Relaxed surfaces of Bi2Ge3Te6 (R3m)

Miller indices refer to the conventional cell with roughly a = 4.3 Å, c = 65.7 Å. A slab's termination, or an adsorbate's site, needn't be the most stable one. Unless it was free, the lattice is the bulk crystal's, which may come from another functional.

A (0001) slab (2 Bi, 3 Ge and 6 Te atoms), relaxed in r2SCAN+rVV10 with the first 5 atoms held:
11
Lattice="4.242 0 0 -2.121 3.6737 0 0 0 32.9971" pbc="T T F"
Bi 0 0 12.588
Te 2.121 1.225 14.723
Bi 0 2.449 16.818
Te 0 0 18.641
Ge 2.121 1.225 20.79
Te 0 0 7.215
Ge 2.121 1.225 8.594
Te 0 2.449 10.786
Te 0 2.449 22.185
Ge 0 0 24.397
Te 2.121 1.225 25.769

A (01-15) slab (6 Bi, 9 Ge and 18 Te atoms), relaxed in r2SCAN+rVV10 with the first 13 atoms held:
33
Lattice="4.242 0 0 2.121 22.406 0 0 0 24.8551" pbc="T T F"
Ge 4.242 0.524 10.557
Ge 4.242 10.213 10.764
Te 4.242 20.529 11.148
Te 2.121 8.548 11.564
Bi 2.121 18.44 11.828
Te 4.242 5.312 11.917
Te 4.242 16.091 12.433
Ge 2.121 3.651 12.719
Bi 2.121 13.702 13.028
Te 4.242 1.2 13.295
Te 4.242 11.636 13.714
Ge 4.242 21.926 14.091
Ge 2.121 9.209 14.298
Ge 2.121 11.414 7.51
Te 2.121 21.912 7.697
Te 4.242 9.682 8.086
Bi 4.242 19.95 8.214
Te 2.121 6.259 8.576
Te 2.121 17.332 9.018
Ge 4.242 4.747 9.3
Bi 4.242 15.016 9.44
Te 2.121 2.163 9.918
Te 2.121 12.774 9.899
Te 4.242 7.605 14.898
Te 2.121 19.43 14.903
Bi 4.242 17.149 15.426
Te 2.121 4.262 15.457
Ge 4.242 2.535 15.823
Te 2.121 14.891 15.826
Bi 4.242 12.237 16.669
Te 2.121 0.044 16.83
Te 2.121 10.343 17.295
Ge 2.121 20.691 17.319

A (1 1 -2 18) slab (12 Bi, 18 Ge and 36 Te atoms), relaxed in r2SCAN+rVV10 with the first 24 atoms held:
66
Lattice="7.3473 0 0 2.4491 25.0298 0 0 0 25.0941" pbc="T T F"
Bi 3.674 18.197 10.559
Bi 2.449 22.918 10.883
Ge 6.123 2.386 11.076
Ge 4.898 6.563 11.079
Te 3.674 11.426 11.487
Te 2.449 15.568 11.47
Te 8.572 20.035 11.644
Te 3.674 3.59 11.787
Te 2.449 7.75 11.78
Te 7.347 24.488 11.81
Ge 8.572 12.617 12.19
Bi 7.347 17.118 12.385
Bi 6.123 21.839 12.709
Ge 2.449 1.308 12.902
Ge 1.225 5.485 12.905
Te 7.347 10.348 13.313
Te 6.123 14.49 13.296
Te 4.898 18.957 13.471
Te 7.347 2.512 13.613
Te 6.123 6.672 13.606
Te 3.674 23.409 13.636
Ge 4.898 11.539 14.017
Bi 3.674 16.04 14.211
Bi 2.449 20.761 14.536
Bi 7.372 0.411 7.414
Ge 6.039 4.325 7.587
Ge 4.737 8.211 7.677
Te 2.527 17.986 7.847
Te 8.798 22.747 7.895
Te 4.889 1.802 7.968
Te 3.7 5.595 8.066
Te 3.794 13.645 8.057
Te 2.529 9.591 8.163
Bi 7.492 19.283 8.701
Ge 1.569 14.809 8.859
Bi 6.187 24.005 9.124
Ge 1.248 7.566 9.332
Ge 2.419 3.456 9.358
Te 6.129 16.795 9.528
Te 7.417 12.512 9.716
Te 4.934 21.32 9.828
Te 7.326 4.648 10.037
Te 6.152 8.763 10
Te 1.246 0.611 10.083
Ge 4.977 13.626 10.435
Ge 6.016 0.231 14.714
Ge 4.843 4.446 14.703
Te 3.697 9.277 15.02
Te 2.445 13.361 15.04
Te 8.551 17.732 15.226
Te 3.617 1.39 15.375
Te 2.416 5.622 15.369
Te 7.347 22.217 15.541
Ge 1.262 10.452 15.744
Bi 7.284 14.961 15.972
Ge 0.877 3.378 16.18
Ge 4.502 24.013 16.28
Bi 5.986 19.716 16.374
Te 7.355 8.391 16.88
Te 7.209 0.239 17.096
Te 6.05 4.571 17.071
Te 6.206 12.253 17.144
Te 4.668 16.272 17.201
Te 3.632 21.115 17.245
Ge 5.096 9.679 17.395
Bi 3.691 13.565 17.702

A (0 1 -1 11) slab (16 Bi, 24 Ge and 48 Te atoms), relaxed in r2SCAN+rVV10 with the first 22 atoms held:
88
Lattice="8.484 0 0 2.121 25.4163 0 0 0 26.9212" pbc="T T F"
Te 2.121 14.877 13.461
Te 6.363 14.877 13.461
Te 2.121 10.544 13.641
Te 6.363 10.544 13.641
Ge 2.121 19.906 13.715
Ge 6.363 19.906 13.715
Bi 2.121 24.575 13.745
Bi 6.363 24.575 13.745
Te 2.121 1.618 13.838
Te 6.363 1.618 13.838
Te 2.121 6.238 13.838
Te 6.363 6.238 13.838
Ge 4.242 13.059 13.768
Ge 8.484 13.059 13.768
Te 4.242 22.399 13.829
Te 8.484 22.399 13.829
Bi 4.242 4.044 13.91
Bi 8.484 4.044 13.91
Ge 4.242 8.71 13.938
Ge 8.484 8.71 13.938
Te 4.242 18.084 14.021
Te 8.484 18.084 14.021
Te 6.364 14.412 7.294
Bi 4.249 3.212 7.376
Bi 8.478 3.207 7.375
Te 2.122 10.357 7.437
Te 2.121 14.489 7.405
Te 6.364 18.56 7.367
Te 2.123 1.034 7.457
Te 6.361 1.035 7.455
Te 2.12 5.644 7.461
Te 6.365 5.628 7.463
Te 6.363 10.37 7.527
Bi 4.228 8.284 7.673
Bi 8.499 8.286 7.674
Ge 6.36 23.535 7.728
Ge 4.106 12.7 7.79
Ge 8.622 12.7 7.79
Ge 4.632 16.594 7.759
Ge 8.096 16.594 7.76
Ge 2.123 23.587 7.752
Te 4.216 21.749 7.899
Te 8.509 21.752 7.9
Bi 2.12 5.813 10.411
Bi 6.364 5.819 10.415
Ge 6.364 10.64 10.42
Te 6.36 24.13 10.449
Bi 2.125 0.924 10.47
Bi 6.359 0.914 10.476
Te 4.242 3.408 10.478
Te 8.484 3.399 10.477
Te 4.22 12.447 10.518
Te 8.508 12.447 10.518
Te 4.296 16.655 10.474
Te 8.431 16.655 10.474
Te 2.123 24.143 10.469
Te 4.241 8.078 10.607
Te 8.486 8.082 10.607
Ge 2.121 14.892 10.636
Ge 6.363 14.817 10.74
Ge 4.245 21.606 10.652
Ge 8.48 21.608 10.652
Ge 2.121 10.574 10.76
Te 2.12 19.836 10.914
Te 6.363 19.823 10.929
Ge 6.363 11.172 16.415
Te 4.378 13.129 16.496
Te 8.347 13.129 16.496
Ge 2.121 6.632 16.584
Ge 6.363 6.628 16.574
Te 4.251 8.471 16.643
Te 8.475 8.471 16.642
Ge 4.234 17.789 16.722
Ge 8.492 17.789 16.721
Te 6.363 24.869 16.749
Bi 4.242 22.198 16.813
Bi 8.484 22.199 16.813
Te 2.12 24.869 16.752
Bi 2.121 1.757 16.902
Bi 6.363 1.752 16.901
Te 4.239 4.003 16.879
Te 8.486 4.002 16.88
Ge 2.121 11.661 16.989
Te 6.363 16.134 17.115
Te 2.121 16.157 17.09
Te 2.12 20.191 17.081
Te 6.363 20.2 17.083
Te 2.12 10.783 19.253

A (01-18) slab (8 Bi, 12 Ge and 24 Te atoms), relaxed in r2SCAN+rVV10 with the first 16 atoms held:
44
Lattice="4.242 0 0 0 23.6751 0 0 0 27.6119" pbc="T T F"
Bi 0 12.778 11.414
Te 2.121 10.632 11.784
Ge 0 8.146 11.999
Te 0 3.127 12.408
Te 2.121 6.379 12.541
Ge 2.121 1.365 12.952
Te 0 22.531 13.157
Ge 2.121 20.751 13.693
Te 0 18.288 13.919
Bi 2.121 16.122 14.279
Te 0 13.708 14.527
Bi 2.121 11.257 14.759
Te 0 9.112 15.128
Ge 2.121 6.626 15.343
Te 2.121 1.607 15.753
Te 0 4.859 15.886
Te 0 21.747 7.29
Bi 2.121 19.731 7.546
Te 0 17.04 7.76
Bi 2.121 14.653 8.064
Te 0 12.476 8.38
Te 2.121 4.579 9.149
Ge 2.121 9.785 9.075
Te 0 7.967 9.273
Ge 0 2.993 9.717
Te 2.121 0.439 9.773
Ge 0 22.421 10.149
Te 2.121 19.92 10.564
Bi 0 17.714 10.68
Te 2.121 15.217 11.1
Ge 0 23.515 16.07
Te 2.121 20.878 16.588
Ge 0 19.011 16.95
Te 2.121 16.521 17.365
Bi 0 14.203 17.718
Te 2.121 11.981 17.79
Bi 0 9.313 18.117
Ge 0 4.901 18.602
Te 2.121 7.368 18.641
Te 0 0.009 18.899
Te 2.121 3.292 19.091
Ge 2.121 21.944 19.195
Te 0 19.196 19.772
Ge 2.121 17.424 19.99

A (1 2 -3 14) slab (16 Bi, 24 Ge and 48 Te atoms), relaxed in r2SCAN+rVV10 with the first 33 atoms held:
88
Lattice="11.2232 0 0 0 22.5062 0 0 0 24.7638" pbc="T T F"
Bi 4.81 18.558 10.479
Te 2.405 20.437 10.56
Ge 0 0.122 10.736
Te 8.818 1.594 10.695
Te 4.008 5.288 10.839
Ge 6.413 3.834 10.885
Ge 10.422 9.768 11.219
Te 1.603 8.31 11.264
Te 8.017 11.984 11.402
Bi 5.612 13.841 11.477
Te 3.207 16.019 11.649
Bi 0.802 18.158 11.808
Te 9.62 20.037 11.89
Te 4.81 1.195 12.025
Ge 7.215 22.228 12.065
Ge 2.405 3.435 12.215
Te 0 4.888 12.169
Ge 6.413 9.368 12.549
Te 8.818 7.91 12.594
Te 4.008 11.584 12.732
Bi 1.603 13.441 12.807
Te 10.422 15.619 12.978
Bi 8.017 17.759 13.138
Te 5.612 19.638 13.22
Te 0.802 0.795 13.355
Ge 3.207 21.829 13.395
Ge 9.62 3.035 13.545
Te 7.215 4.489 13.498
Te 4.81 7.51 13.924
Ge 2.405 8.968 13.879
Te 0 11.184 14.061
Bi 8.818 13.041 14.137
Te 6.413 15.22 14.308
Te 8.967 13.411 7.22
Bi 6.558 15.118 7.443
Te 2.345 9.438 7.491
Ge 0.199 10.934 7.674
Te 4.177 17.54 7.671
Bi 1.503 19.533 7.89
Te 10.427 21.408 7.907
Te 5.543 2.3 8.144
Ge 7.653 0.728 8.329
Te 0.683 5.948 8.376
Ge 2.816 4.334 8.58
Te 4.833 13.102 8.577
Te 9.595 9.119 8.722
Bi 2.613 15.249 8.667
Te 0.067 17.164 8.843
Ge 7.361 10.741 8.941
Te 6.296 20.917 9.035
Bi 8.777 19.336 9.1
Te 1.578 1.937 9.292
Ge 3.97 0.567 9.449
Te 7.975 5.625 9.579
Ge 10.287 4.351 9.704
Ge 3.186 10.122 9.937
Te 0.976 12.493 9.895
Bi 9.679 14.104 9.896
Te 5.688 8.77 9.952
Te 7.249 16.382 10.181
Bi 3.961 17.432 14.634
Te 7.966 0.314 14.743
Te 1.471 19.114 14.698
Ge 5.595 2.706 14.831
Te 3.141 4.081 14.815
Ge 10.411 21.435 14.785
Te 0.847 7.172 15.149
Ge 9.75 8.495 15.071
Bi 4.913 12.285 15.525
Te 7.396 10.724 15.666
Ge 1.429 2.097 15.783
Te 2.357 14.471 15.79
Ge 6.136 20.641 15.828
Bi 11.061 16.323 15.876
Te 8.803 18.525 15.997
Te 3.978 22.386 15.964
Te 10.431 3.678 16.052
Ge 6.014 8.377 16.229
Te 8.157 6.83 16.405
Bi 0.951 12.063 16.744
Te 3.278 10.292 16.817
Te 9.46 14.113 16.941
Ge 2.206 20.543 16.998
Ge 8.598 1.843 17.072
Bi 7.12 16.494 17.14
Te 6.464 3.368 17.269
Te 4.747 18.307 17.293
Te 11.214 21.991 17.262

A (0 2 -2 13) slab (12 Bi, 18 Ge and 36 Te atoms), relaxed in r2SCAN+rVV10 with the first 25 atoms held:
66
Lattice="4.242 0 0 2.121 45.952 0 0 0 25.0663" pbc="T T F"
Te 2.121 20.705 10.676
Te 2.121 35.253 10.827
Ge 4.242 3.756 10.944
Bi 4.242 18.57 11.193
Ge 4.242 32.789 11.223
Te 2.121 1.268 11.331
Te 2.121 16.181 11.616
Te 2.121 31.067 11.892
Bi 4.242 13.754 12.025
Te 4.242 27.813 11.996
Ge 2.121 45.484 11.995
Te 4.242 43.044 12.399
Te 2.121 11.641 12.55
Ge 2.121 26.096 12.667
Ge 4.242 9.177 12.946
Bi 2.121 40.91 12.916
Te 4.242 23.608 13.054
Te 4.242 38.521 13.339
Te 2.121 7.455 13.615
Te 4.242 4.201 13.719
Ge 2.121 21.872 13.718
Bi 2.121 36.093 13.748
Te 4.242 19.432 14.122
Te 4.242 33.98 14.274
Ge 2.121 2.483 14.39
Te 4.242 22.311 7.236
Bi 2.121 20.295 7.718
Ge 2.121 34.404 8.24
Te 4.242 2.757 8.307
Te 4.242 17.73 8.263
Te 4.242 32.598 8.486
Ge 2.121 1.013 8.598
Bi 2.121 15.373 8.625
Te 4.242 13.183 9.038
Te 2.121 44.427 9.095
Te 2.121 29.504 9.232
Ge 4.242 27.717 9.346
Bi 4.242 42.392 9.258
Te 2.121 25.049 9.552
Ge 2.121 10.669 9.867
Ge 4.242 23.347 9.925
Te 2.121 39.866 9.933
Te 4.242 8.893 10.228
Bi 4.242 37.562 10.226
Te 2.121 5.389 10.509
Bi 2.121 17.1 14.708
Ge 2.121 31.296 14.832
Te 2.121 45.696 14.865
Te 4.242 14.823 15.053
Ge 4.242 43.803 15.187
Te 4.242 29.682 15.291
Te 2.121 26.46 15.423
Ge 4.242 24.684 15.641
Bi 2.121 12.219 15.659
Te 2.121 41.556 15.942
Te 4.242 10.244 16.056
Ge 2.121 7.536 16.297
Bi 4.242 39.304 16.321
Te 4.242 5.773 16.458
Te 2.121 22.128 16.491
Ge 4.242 20.318 16.711
Te 2.121 36.994 16.696
Te 2.121 2.561 17.141
Bi 4.242 34.376 17.216
Ge 4.242 0.783 17.449
Te 2.121 32.34 17.544

A (02-27) slab (12 Bi, 18 Ge and 36 Te atoms), relaxed in r2SCAN+rVV10 with the first 25 atoms held:
66
Lattice="4.242 0 0 2.121 43.9505 0 0 0 25.1058" pbc="T T F"
Te 4.242 40.275 10.67
Te 2.121 22.262 10.833
Te 4.242 3.885 10.924
Te 4.242 29.489 11.022
Ge 2.121 11.949 11.279
Bi 2.121 37.942 11.454
Bi 4.242 20.235 11.679
Ge 2.121 2.274 11.853
Ge 2.121 27.898 11.954
Te 4.242 10.353 12.211
Te 4.242 35.937 12.304
Te 2.121 17.941 12.471
Te 2.121 43.879 12.635
Te 4.242 25.502 12.726
Te 2.121 7.156 12.823
Ge 2.121 33.566 13.081
Bi 4.242 15.608 13.256
Bi 4.242 41.852 13.48
Ge 2.121 23.891 13.654
Ge 4.242 5.565 13.756
Te 4.242 31.97 14.012
Te 2.121 13.604 14.106
Te 2.121 39.558 14.273
Te 4.242 21.545 14.436
Te 2.121 3.168 14.528
Te 4.242 23.225 7.196
Te 2.121 30.16 7.562
Te 2.121 4.933 7.729
Bi 4.242 39.36 7.918
Ge 4.242 12.861 7.954
Bi 2.121 21.316 7.999
Ge 4.242 3.234 8.288
Ge 4.242 28.732 8.437
Te 2.121 37.269 8.364
Te 2.121 11.173 8.649
Te 4.242 18.849 8.941
Te 2.121 0.674 8.994
Te 2.121 26.222 9.034
Te 4.242 8.001 9.296
Bi 2.121 42.63 9.428
Bi 2.121 16.576 9.581
Ge 4.242 24.629 9.691
Ge 4.242 34.546 9.875
Ge 2.121 6.518 10.033
Te 4.242 14.388 10.237
Te 2.121 32.808 10.456
Te 2.121 28.703 14.573
Ge 4.242 10.94 14.855
Ge 4.242 26.976 15.107
Ge 4.242 1.207 15.151
Te 2.121 9.218 15.315
Bi 2.121 19.319 15.315
Bi 4.242 37.069 15.55
Te 4.242 17.097 15.934
Te 4.242 42.968 16.196
Te 2.121 24.588 16.347
Te 2.121 35.188 16.328
Te 4.242 6.201 16.419
Ge 4.242 32.737 16.619
Ge 4.242 22.833 16.85
Ge 2.121 4.481 16.969
Bi 2.121 14.481 16.993
Bi 2.121 40.655 17.088
Te 2.121 31.274 17.443
Te 4.242 12.71 17.892
Te 4.242 38.681 18.046

A (1 1 -2 15) slab (12 Bi, 18 Ge and 36 Te atoms), relaxed in r2SCAN+rVV10 with the first 24 atoms held:
66
Lattice="7.3473 0 0 -1.2246 24.021 0 0 0 25.7052" pbc="T T F"
Te 0 15.403 10.863
Te 1.225 10.951 11.036
Te 2.449 6.484 11.202
Te 3.674 2.355 11.534
Ge 3.674 21.496 11.497
Ge 4.898 17.331 11.811
Bi 0 8.099 11.997
Bi 6.123 12.831 11.961
Ge 1.225 3.596 12.145
Te 1.225 22.733 12.106
Te 2.449 18.586 12.429
Te 3.674 14.467 12.766
Te 4.898 10.015 12.939
Te 6.123 5.547 13.105
Te 0 1.418 13.437
Ge 0 20.559 13.4
Ge 1.225 16.394 13.714
Bi 3.674 7.163 13.9
Bi 2.449 11.894 13.864
Ge 4.898 2.66 14.048
Te 4.898 21.797 14.009
Te 6.123 17.649 14.332
Te 0 13.53 14.669
Te 1.225 9.078 14.842
Te 1.389 13.066 7.169
Te 2.644 8.725 7.284
Te 3.783 4.278 7.959
Ge 3.505 22.835 7.989
Bi 0.389 10.383 8.107
Bi 6.287 14.78 8.168
Ge 4.763 18.865 8.249
Te 2.521 0.228 8.352
Te 3.611 16.369 8.6
Te 2.472 20.251 8.57
Ge 1.546 5.467 8.696
Te 5.038 12.268 9.048
Te 6.259 7.594 9.239
Te 0.066 3.285 9.693
Ge 0.018 22.333 9.691
Bi 3.774 8.981 9.911
Bi 2.489 13.825 9.895
Ge 1.232 18.186 10
Te 4.928 23.597 10.248
Ge 4.979 4.502 10.313
Te 6.111 19.469 10.598
Te 2.468 4.537 14.958
Te 3.679 0.489 15.238
Ge 3.599 19.688 15.282
Ge 4.811 15.441 15.596
Bi -0.021 6.146 15.733
Te 1.165 20.886 15.85
Ge 1.226 1.709 15.872
Bi 6.092 10.963 15.921
Te 2.385 16.684 16.182
Te 3.611 12.469 16.692
Te 4.755 7.632 16.896
Ge -0.387 18.692 16.856
Te 6.238 3.621 17.122
Ge 0.87 14.467 17.209
Te 6.09 23.76 17.17
Ge 5.075 1.076 17.551
Bi 3.71 4.969 17.593
Te 4.787 19.971 17.641
Bi 2.282 10.055 17.713
Te 6.033 15.727 17.977
Te -0.089 11.433 18.56

A (1 1 -2 12) slab (12 Bi, 18 Ge and 36 Te atoms), relaxed in r2SCAN+rVV10 with the first 25 atoms held:
66
Lattice="7.3473 0 0 2.4491 23.1629 0 0 0 26.4445" pbc="T T F"
Te 3.674 19.469 11.046
Ge 4.898 2.431 11.177
Ge 1.225 8.585 11.32
Te 4.898 15.047 11.584
Te 2.449 3.714 11.682
Ge 8.572 21.469 11.833
Te 6.123 10.608 12.117
Te 6.123 22.77 12.345
Bi 2.449 16.996 12.352
Te 7.347 6.521 12.787
Bi 3.674 12.283 12.776
Te 7.347 18.693 13.019
Ge 1.225 1.654 13.151
Ge 4.898 7.808 13.294
Te 8.572 14.27 13.558
Te 6.123 2.937 13.656
Ge 4.898 20.692 13.806
Te 2.449 9.831 14.09
Bi 6.123 16.219 14.325
Te 2.449 21.993 14.319
Bi 7.347 11.506 14.75
Te 3.674 5.744 14.761
Te 3.674 17.916 14.993
Ge 4.898 0.877 15.124
Ge 1.225 7.031 15.267
Ge 4.737 3.478 7.589
Te 5.066 16.835 7.553
Te 2.531 4.912 7.826
Te 6.332 12.526 8.026
Ge 8.437 22.702 8.165
Te 3.7 0.946 8.368
Bi 2.602 18.634 8.415
Bi 4.072 14.25 8.688
Te 7.284 20.242 8.719
Te 7.4 8.15 8.993
Ge 1.237 3.118 9.31
Te 8.715 16.194 9.493
Ge 5.173 9.389 9.704
Te 6.154 4.427 9.776
Ge 4.905 22.174 9.961
Te 2.588 11.565 10.112
Bi 6.158 17.81 10.213
Te 7.339 0.337 10.459
Bi 7.433 13.006 10.633
Te 3.702 7.311 10.87
Te 2.433 2.13 15.56
Te 4.951 13.555 15.802
Ge 8.484 19.89 15.762
Te 6.143 8.976 16.006
Te 6.065 21.175 16.241
Bi 2.414 15.491 16.456
Te 7.361 4.945 16.597
Ge 0.877 0.042 16.747
Bi 3.641 10.633 16.671
Te 7.304 17.12 17.086
Ge 4.914 6.216 17.158
Te 6.049 1.376 17.468
Ge 4.54 19.038 17.458
Te 8.432 12.195 17.725
Te 2.365 20.385 18.112
Te 2.563 8.228 18.247
Bi 5.994 14.817 18.385
Te 3.634 4.366 18.602
Bi 7.375 9.603 18.608
Ge 1.396 5.723 18.855
Te 3.59 16.248 19.04

A (12-38) slab (16 Bi, 24 Ge and 48 Te atoms), relaxed in r2SCAN+rVV10 with the first 33 atoms held:
88
Lattice="11.2232 0 0 3.2066 21.869 0 0 0 25.4623" pbc="T T F"
Bi 12.025 19.804 10.733
Te 3.207 17.661 10.834
Bi 5.612 15.479 10.929
Te 8.017 13.626 11.08
Ge 10.422 11.404 11.168
Te 4.008 6.912 11.335
Te 1.603 9.963 11.39
Te 8.818 3.228 11.642
Ge 6.413 5.474 11.558
Ge 11.223 1.771 11.861
Te 5.612 21.444 11.954
Bi 8.017 19.569 12.101
Te 10.422 17.426 12.203
Bi 12.827 15.243 12.297
Te 4.008 13.391 12.449
Ge 6.413 11.169 12.536
Te 11.223 6.676 12.704
Te 8.818 9.727 12.758
Ge 2.405 5.239 12.927
Te 4.81 2.993 13.01
Ge 7.215 1.536 13.23
Te 12.827 21.209 13.322
Bi 4.008 19.334 13.469
Te 6.413 17.191 13.571
Bi 8.818 15.008 13.666
Te 11.223 13.156 13.817
Ge 2.405 10.934 13.905
Te 7.215 6.441 14.072
Te 4.81 9.492 14.127
Ge 9.62 5.004 14.295
Te 0.802 2.758 14.379
Ge 3.207 1.301 14.598
Te 8.818 20.974 14.69
Te 4.676 7.578 7.512
Te 9.512 3.877 7.656
Te 3.192 0.452 7.83
Ge 6.785 6.022 7.866
Ge 0.383 2.336 8.012
Te 11.302 18.387 8.124
Bi 8.744 20.417 8.078
Bi 2.555 16.02 8.188
Te 4.972 14.423 8.279
Te 11.966 7.378 8.719
Te 5.558 3.664 8.755
Te 9.595 10.578 8.778
Ge 3.042 6.058 8.949
Ge 7.359 11.984 8.886
Te 10.271 0.098 8.982
Ge 7.941 2.314 9.157
Te 7.248 18.221 9.282
Bi 4.732 20.403 9.28
Bi 9.736 16.209 9.39
Te 12.032 14.161 9.591
Te 8.005 7.171 10.062
Te 5.606 10.233 10.13
Ge 3.887 1.976 10.225
Ge 10.409 5.752 10.182
Ge 3.328 11.839 10.161
Te 1.529 3.45 10.28
Te 9.615 21.696 10.598
Bi 11.216 19.183 14.966
Te 13.648 17.087 15.143
Ge 5.453 4.56 15.252
Te 3.203 6.172 15.333
Ge 9.601 10.674 15.297
Te 7.22 12.966 15.253
Bi 4.809 14.849 15.348
Te 12.034 9.242 15.38
Te 7.998 2.417 15.712
Ge 10.185 0.705 15.762
Te 4.898 20.557 16.182
Bi 7.164 18.431 16.348
Ge 5.756 10.373 16.529
Bi 12.123 14.193 16.509
Te 9.616 16.436 16.495
Ge 1.42 4.45 16.574
Te 10.445 5.908 16.668
Te 8.06 9.049 16.773
Ge 6.221 0.696 16.928
Te 3.377 12.659 16.948
Te 4.006 2.153 17.015
Te 12.004 20.469 17.491
Ge 2.007 10.315 17.626
Bi 3.185 18.72 17.618
Bi 8.228 14.185 17.77
Te 5.583 16.365 17.792
Te 4.137 8.839 18.003
Te 10.51 12.387 18.055

A (0 1 -1 11) slab (8 Bi, 12 Ge and 24 Te atoms), relaxed in r2SCAN+rVV10 with the first 22 atoms held:
44
Lattice="4.242 0 0 2.121 25.4163 0 0 0 24.366" pbc="T T F"
Te 4.242 16.824 10.345
Te 4.242 12.491 10.525
Bi 2.121 1.105 10.63
Ge 4.242 21.853 10.6
Te 4.242 3.565 10.723
Te 4.242 8.185 10.723
Ge 2.121 15.006 10.653
Te 2.121 24.346 10.714
Bi 2.121 5.99 10.795
Ge 2.121 10.657 10.823
Te 2.121 20.031 10.905
Te 2.121 14.877 13.461
Te 2.121 10.544 13.641
Ge 2.121 19.906 13.715
Bi 2.121 24.575 13.745
Te 2.121 1.618 13.838
Te 2.121 6.238 13.838
Ge 4.242 13.059 13.768
Te 4.242 22.399 13.829
Bi 4.242 4.044 13.91
Ge 4.242 8.71 13.938
Te 4.242 18.084 14.021
Te 2.121 18.674 7.309
Te 2.121 14.463 7.441
Te 2.121 1.171 7.636
Bi 4.242 3.399 7.584
Te 2.121 5.719 7.748
Te 2.121 10.376 7.657
Ge 4.242 12.767 7.748
Ge 4.242 17.022 7.661
Bi 4.242 8.333 7.759
Te 4.242 22.048 7.875
Ge 2.121 23.871 7.915
Ge 2.121 11.107 16.436
Te 4.242 12.885 16.519
Ge 2.121 6.585 16.615
Te 4.242 8.437 16.679
Ge 4.242 17.797 16.728
Bi 4.242 22.231 16.82
Te 2.121 24.896 16.819
Bi 2.121 1.756 16.939
Te 4.242 4.03 16.913
Te 2.121 16.14 17.027
Te 2.121 20.229 17.07

A (12-35) slab (16 Bi, 24 Ge and 48 Te atoms), relaxed in r2SCAN+rVV10 with the first 36 atoms held:
88
Lattice="11.2232 0 0 -0.8017 21.6771 0 0 0 26.747" pbc="T T F"
Te 9.62 11.059 11.234
Bi 4.81 20.691 11.337
Te 0.802 8.01 11.372
Te 7.215 18.559 11.573
Ge 3.207 6.59 11.685
Bi 9.62 16.386 11.806
Te 5.612 4.353 11.91
Te 0.802 14.547 12.074
Ge 8.017 2.914 12.221
Ge 3.207 12.335 12.302
Te 10.422 0.728 12.452
Te 5.612 10.91 12.614
Bi 0.802 20.543 12.717
Te 8.017 7.862 12.752
Te 3.207 18.411 12.954
Ge 10.422 6.442 13.065
Bi 5.612 16.238 13.186
Te 1.603 4.205 13.291
Te 8.017 14.399 13.454
Ge 4.008 2.765 13.602
Ge 10.422 12.187 13.682
Te 6.413 0.579 13.832
Te 1.603 10.762 13.995
Te 4.008 7.714 14.133
Bi 8.017 20.395 14.098
Te 10.422 18.262 14.334
Ge 6.413 6.293 14.446
Bi 1.603 16.09 14.567
Te 8.818 4.057 14.671
Te 4.008 14.251 14.835
Ge 0 2.617 14.982
Ge 6.413 12.039 15.063
Te 2.405 0.431 15.213
Te 8.818 10.614 15.375
Te 0 7.566 15.513
Bi 4.008 20.246 15.479
Te 1.505 8.576 7.65
Te 6.331 4.787 7.933
Ge 3.572 6.959 7.979
Te -0.001 1.341 8.28
Ge 8.417 3.247 8.367
Bi 1.543 21.115 8.65
Te 8.769 8.321 8.762
Te 4.083 19.101 8.826
Te 2.361 4.64 9.023
Ge -0.147 7.008 9.036
Bi 6.557 16.742 9.041
Te 8.97 15.151 9.226
Te 7.072 1.071 9.467
Ge 4.735 3.296 9.483
Bi 8.755 21.199 9.846
Te 2.389 11.349 9.954
Ge 0.144 12.781 9.972
Te 0.036 19.015 9.995
Te 4.81 8.205 10.078
Bi 2.503 16.966 10.159
Ge 7.194 6.772 10.29
Ge 0.695 3.015 10.58
Te 9.562 4.497 10.558
Te 4.807 14.983 10.566
Te 3.202 0.889 11.082
Ge 7.358 12.699 11.251
Ge 2.221 5.908 15.457
Te 6.439 18.257 15.916
Te 4.783 3.781 16.036
Ge 6.934 2.029 16.236
Te 0.006 14.142 16.26
Bi 8.828 16.023 16.259
Ge 2.385 11.868 16.489
Te 9.722 0.105 16.734
Te 4.805 10.434 16.657
Ge 9.452 5.86 16.756
Te 7.219 7.329 16.772
Bi -0.044 19.702 17.04
Te 0.793 3.626 17.344
Te 2.41 17.679 17.302
Ge 3.004 2.148 17.355
Bi 4.914 15.445 17.463
Ge 9.753 11.627 17.73
Te 5.575 0.081 17.978
Te 7.391 13.928 17.991
Te 0.849 10.341 18.061
Bi 7.176 20.052 18.272
Te 9.596 17.704 18.595
Bi 1.005 15.528 18.703
Ge 6.035 11.604 18.8
Te 8.107 10.027 19.119
Te 3.273 13.721 19.07
